Relaxed structures: Fm-3m Au(111) on Fm-3m NdSe(100)

12 cells of Au(111) on 5 of NdSe(100), with [10-1] along [001]; the film is strained by +2.4% and −1.4% in the plane and −0.7% along its normal. The learned potential PET-MAD placed the film on the substrate, for up to three pairs of terminations. DFT then relaxed up to 6 Å on each side of the interface, with the rest of the substrate held and the rest of the film rigid, and the same atoms of each slab alone.

The interface (Au60Nd20Se20), relaxed in r2SCAN+rVV10:
100
Lattice="4.2116 4.2116 0 -12.6349 8.4233 0 0 0 35.84" pbc="T T F"
Se -0.001 0.007 6.859
Se -4.212 4.219 6.859
Se -0.001 4.219 6.859
Se -8.424 8.431 6.859
Se -4.212 8.431 6.859
Nd -2.108 2.113 7.177
Nd 2.104 2.113 7.177
Nd -6.319 6.325 7.177
Nd -2.108 6.325 7.177
Nd -6.319 10.536 7.177
Nd -0.001 0.003 10.051
Se -2.106 2.109 10.091
Se 2.106 2.109 10.091
Nd -4.212 4.214 10.051
Nd -0.001 4.214 10.051
Se -6.318 6.321 10.091
Se -2.106 6.321 10.091
Nd -8.424 8.426 10.051
Nd -4.212 8.426 10.051
Se -6.318 10.533 10.091
Nd -2.109 2.105 13.012
Nd 2.102 2.106 13.012
Nd -6.321 6.318 13.028
Nd -2.113 6.316 13.016
Nd -6.32 10.527 13.018
Se -4.218 4.208 13.174
Se -0.004 4.213 13.166
Se 4.209 4.21 13.165
Se -8.429 8.422 13.171
Se -4.214 8.424 13.178
Se -2.099 2.103 15.929
Se 2.09 2.114 15.925
Se -2.138 6.294 15.947
Se -6.335 10.512 15.947
Se -6.313 6.332 15.961
Nd -4.219 4.136 16.674
Nd 0.014 4.212 16.723
Nd 4.201 4.216 16.735
Nd -8.499 8.445 16.712
Nd -4.192 8.452 16.669
Au -6.936 5.582 19.208
Au 0.733 6.304 19.164
Au -2.007 7.08 19.158
Au -10.476 9.033 19.187
Au -5.449 10.51 19.175
Au -0.581 1.496 19.29
Au 1.585 3.544 19.262
Au -1.396 4.237 19.328
Au -8.316 11.098 19.289
Au -4.13 4.966 19.424
Au -4.827 7.691 19.397
Au -7.56 8.373 19.439
Au -0.076 3.027 21.716
Au -2.902 3.683 21.739
Au -5.725 4.392 21.728
Au 2.019 5.118 21.696
Au -0.781 5.82 21.699
Au -9.248 7.924 21.723
Au -12.045 8.625 21.697
Au -4.307 9.347 21.725
Au -7.098 10.036 21.74
Au -9.928 10.711 21.706
Au -3.562 6.523 21.752
Au -6.4 7.185 21.769
Au 1.118 1.814 24.067
Au -1.69 2.516 24.067
Au -4.497 3.218 24.067
Au 3.224 3.92 24.067
Au 0.416 4.622 24.067
Au -2.391 5.324 24.067
Au -5.199 6.026 24.067
Au -8.007 6.728 24.067
Au -10.815 7.429 24.067
Au -3.093 8.131 24.067
Au -5.901 8.833 24.067
Au -8.709 9.535 24.067
Au -0.511 1.335 26.419
Au 1.595 3.441 26.419
Au -1.213 4.143 26.419
Au -4.021 4.845 26.419
Au -6.829 5.547 26.419
Au 0.893 6.248 26.419
Au -1.915 6.95 26.419
Au -4.723 7.652 26.419
Au -7.531 8.354 26.419
Au -10.338 9.056 26.419
Au -5.425 10.46 26.419
Au -8.233 11.162 26.419
Au -0.035 2.968 28.826
Au -2.843 3.67 28.826
Au -5.651 4.372 28.826
Au 2.07 5.074 28.826
Au -0.737 5.776 28.826
Au -3.545 6.478 28.826
Au -6.353 7.18 28.826
Au -9.161 7.882 28.826
Au -11.968 8.584 28.826
Au -4.247 9.286 28.826
Au -7.055 9.988 28.826
Au -9.863 10.69 28.826

The strained slab of Fm-3m Au(111) alone (Au60), relaxed in r2SCAN+rVV10:
60
Lattice="4.2116 4.2116 0 -12.6349 8.4233 0 0 0 23.04" pbc="T T F"
Au -0.6 1.389 6.808
Au 1.505 3.494 6.807
Au -1.302 4.196 6.808
Au -4.112 4.897 6.808
Au -6.919 5.598 6.807
Au 0.803 6.301 6.808
Au -2.005 7.002 6.808
Au -4.814 7.705 6.808
Au -7.621 8.406 6.808
Au -10.429 9.109 6.808
Au -5.514 10.513 6.809
Au -8.322 11.214 6.809
Au -0.113 3 9.186
Au -2.921 3.701 9.186
Au -5.729 4.403 9.186
Au 1.992 5.105 9.185
Au -0.815 5.807 9.186
Au -3.623 6.509 9.185
Au -6.431 7.21 9.186
Au -9.239 7.913 9.186
Au -12.047 8.615 9.186
Au -4.325 9.316 9.186
Au -7.132 10.018 9.185
Au -9.94 10.72 9.186
Au 1.084 1.804 11.523
Au -1.724 2.506 11.523
Au -4.531 3.208 11.523
Au 3.19 3.909 11.523
Au 0.382 4.611 11.523
Au -2.426 5.313 11.523
Au -5.233 6.015 11.523
Au -8.041 6.717 11.523
Au -10.849 7.419 11.523
Au -3.128 8.121 11.523
Au -5.935 8.823 11.523
Au -8.743 9.525 11.523
Au -0.546 1.325 13.876
Au 1.56 3.43 13.876
Au -1.247 4.132 13.876
Au -4.055 4.834 13.876
Au -6.863 5.536 13.876
Au 0.858 6.238 13.876
Au -1.949 6.94 13.876
Au -4.757 7.642 13.876
Au -7.565 8.344 13.876
Au -10.373 9.046 13.876
Au -5.459 10.45 13.876
Au -8.267 11.152 13.876
Au -0.07 2.958 16.282
Au -2.877 3.66 16.282
Au -5.685 4.362 16.282
Au 2.036 5.064 16.282
Au -0.771 5.766 16.282
Au -3.579 6.468 16.282
Au -6.387 7.17 16.282
Au -9.195 7.872 16.282
Au -12.003 8.574 16.282
Au -4.281 9.276 16.282
Au -7.089 9.977 16.282
Au -9.897 10.68 16.282
